Relaxed structures: CoAuSn2

The amount of Cu in CoAuSn2 was varied, by putting it in place of one Au atom in cells of 36, 24 and 16 atoms. In each cell the atoms and the lattice relaxed.

CoAuSn2 (P-3m1), relaxed in HSEsol:
{"group": "P-3m1", "cell": {"a": 4.027, "c": 5.279}, "sites": [["Au", "1b", 0, 0, 0.5], ["Co", "1a", 0, 0, 0], ["Sn", "2d", "1/3", "2/3", 0.2032]]}

Cu substituting for Au in CoAuSn2 (P-3m1), 11.1% Cu, relaxed in r2SCAN:
{"group": "R-3m", "cell": {"a": 12.245, "c": 15.894}, "sites": [["Au", "6c", 0, 0, 0.1674], ["Au", "18g", 0, 0.3333, 0.5], ["Co", "3a", 0, 0, 0], ["Co", "6c", 0, 0, 0.3376], ["Co", "18f", 0, 0.3331, 0], ["Cu", "3b", 0, 0, 0.5], ["Sn", "18h", 0.1094, 0.2188, 0.5953], ["Sn", "18h", 0.1104, 0.5552, 0.5984], ["Sn", "18h", 0.1107, 0.2214, 0.2659]]}

Cu substituting for Au in CoAuSn2 (P-3m1), 11.1% Cu, relaxed in PBEsol:
{"group": "R-3m", "cell": {"a": 12.182, "c": 15.784}, "sites": [["Au", "6c", 0, 0, 0.1673], ["Au", "18g", 0, 0.3334, 0.5], ["Co", "3a", 0, 0, 0], ["Co", "6c", 0, 0, 0.3373], ["Co", "18f", 0, 0.3332, 0], ["Cu", "3b", 0, 0, 0.5], ["Sn", "18h", 0.1093, 0.2186, 0.5945], ["Sn", "18h", 0.1104, 0.5552, 0.5979], ["Sn", "18h", 0.1107, 0.2213, 0.2652]]}

Cu substituting for Au in CoAuSn2 (P-3m1), 11.1% Cu, relaxed in HSE06:
{"group": "R-3m", "cell": {"a": 12.173, "c": 15.951}, "sites": [["Au", "6c", 0, 0, 0.1672], ["Au", "18g", 0, 0.3329, 0.5], ["Co", "3a", 0, 0, 0], ["Co", "6c", 0, 0, 0.3373], ["Co", "18f", 0, 0.3331, 0], ["Cu", "3b", 0, 0, 0.5], ["Sn", "18h", 0.1098, 0.2196, 0.5966], ["Sn", "18h", 0.1103, 0.5551, 0.5987], ["Sn", "18h", 0.1107, 0.2214, 0.2664]]}

Cu substituting for Au in CoAuSn2 (P-3m1), 16.7% Cu, relaxed in r2SCAN:
{"group": "P-31m", "cell": {"a": 7.069, "c": 10.553}, "sites": [["Au", "1a", 0, 0, 0], ["Au", "2c", "1/3", "2/3", 0], ["Au", "2d", "1/3", "2/3", 0.5], ["Co", "2e", 0, 0, 0.2556], ["Co", "4h", "1/3", "2/3", 0.2508], ["Cu", "1b", 0, 0, 0.5], ["Sn", "6k", 0, 0.3274, 0.3578], ["Sn", "6k", 0, 0.3338, 0.8507]]}

Cu substituting for Au in CoAuSn2 (P-3m1), 16.7% Cu, relaxed in PBEsol:
{"group": "P-31m", "cell": {"a": 7.034, "c": 10.477}, "sites": [["Au", "1a", 0, 0, 0], ["Au", "2c", "1/3", "2/3", 0], ["Au", "2d", "1/3", "2/3", 0.5], ["Co", "2e", 0, 0, 0.2554], ["Co", "4h", "1/3", "2/3", 0.251], ["Cu", "1b", 0, 0, 0.5], ["Sn", "6k", 0, 0.327, 0.3589], ["Sn", "6k", 0, 0.3337, 0.8517]]}

Cu substituting for Au in CoAuSn2 (P-3m1), 16.7% Cu, relaxed in HSE06:
{"group": "P-31m", "cell": {"a": 7.026, "c": 10.597}, "sites": [["Au", "1a", 0, 0, 0], ["Au", "2c", "1/3", "2/3", 0], ["Au", "2d", "1/3", "2/3", 0.5], ["Co", "2e", 0, 0, 0.2553], ["Co", "4h", "1/3", "2/3", 0.2507], ["Cu", "1b", 0, 0, 0.5], ["Sn", "6k", 0, 0.3288, 0.3561], ["Sn", "6k", 0, 0.3338, 0.8502]]}

Cu substituting for Au in CoAuSn2 (P-3m1), 25% Cu, relaxed in r2SCAN:
{"group": "C2/m", "cell": {"a": 10.513, "b": 8.135, "c": 8.816, "beta": 126.57}, "sites": [["Au", "2a", 0, 0, 0], ["Au", "4f", 0.25, 0.25, 0.5], ["Co", "4h", 0, 0.2525, 0.5], ["Co", "4i", 0.2442, 0.5, 0.9992], ["Cu", "2b", 0, 0.5, 0], ["Sn", "4i", 0.0162, 0, 0.332], ["Sn", "4i", 0.0182, 0.5, 0.327], ["Sn", "8j", 0.2253, 0.2536, 0.1641]]}

Cu substituting for Au in CoAuSn2 (P-3m1), 25% Cu, relaxed in PBEsol:
{"group": "C2/m", "cell": {"a": 10.441, "b": 8.095, "c": 8.763, "beta": 126.53}, "sites": [["Au", "2a", 0, 0, 0], ["Au", "4f", 0.25, 0.25, 0.5], ["Co", "4h", 0, 0.2524, 0.5], ["Co", "4i", 0.2445, 0.5, 0.9991], ["Cu", "2b", 0, 0.5, 0], ["Sn", "4i", 0.0174, 0, 0.332], ["Sn", "4i", 0.0192, 0.5, 0.3267], ["Sn", "8j", 0.224, 0.2539, 0.1638]]}

Cu substituting for Au in CoAuSn2 (P-3m1), 25% Cu, relaxed in HSEsol:
{"group": "C2/m", "cell": {"a": 10.467, "b": 8.004, "c": 8.702, "beta": 126.94}, "sites": [["Au", "2a", 0, 0, 0], ["Au", "4f", 0.25, 0.25, 0.5], ["Co", "4h", 0, 0.2474, 0.5], ["Co", "4i", 0.2455, 0.5, 0.001], ["Cu", "2b", 0, 0.5, 0], ["Sn", "4i", 0.1833, 0.5, 0.6673], ["Sn", "4i", 0.1897, 0, 0.6718], ["Sn", "8j", 0.0621, 0.2534, 0.8359]]}

Cu substituting for Au in CoAuSn2 (P-3m1), 25% Cu, relaxed in HSE06:
{"group": "C2/m", "cell": {"a": 10.573, "b": 8.086, "c": 8.795, "beta": 126.94}, "sites": [["Au", "2a", 0, 0, 0], ["Au", "4f", 0.25, 0.25, 0.5], ["Co", "4h", 0, 0.2525, 0.5], ["Co", "4i", 0.2445, 0.5, 0.999], ["Cu", "2b", 0, 0.5, 0], ["Sn", "4i", 0.0156, 0, 0.3326], ["Sn", "4i", 0.0174, 0.5, 0.3284], ["Sn", "8j", 0.2269, 0.2532, 0.1645]]}
